Relaxed surfaces of VSe2 (P-3m1)

Miller indices refer to the conventional cell with roughly a = 3.4 Å, c = 6.4 Å. A slab's termination, or an adsorbate's site, needn't be the most stable one. Unless it was free, the lattice is the bulk crystal's, which may come from another functional.

A (0001) slab (4 Se and 2 V atoms, net moment 2.2 μB), relaxed in r2SCAN:
6
Lattice="3.4214 0 0 -1.7107 2.963 0 0 0 24.0092" pbc="T T F"
Se 1.711 0.988 7.28
V 0 0 8.814
Se 0 1.975 10.344
Se 1.711 0.988 13.665
V 0 0 15.195
Se 0 1.975 16.729
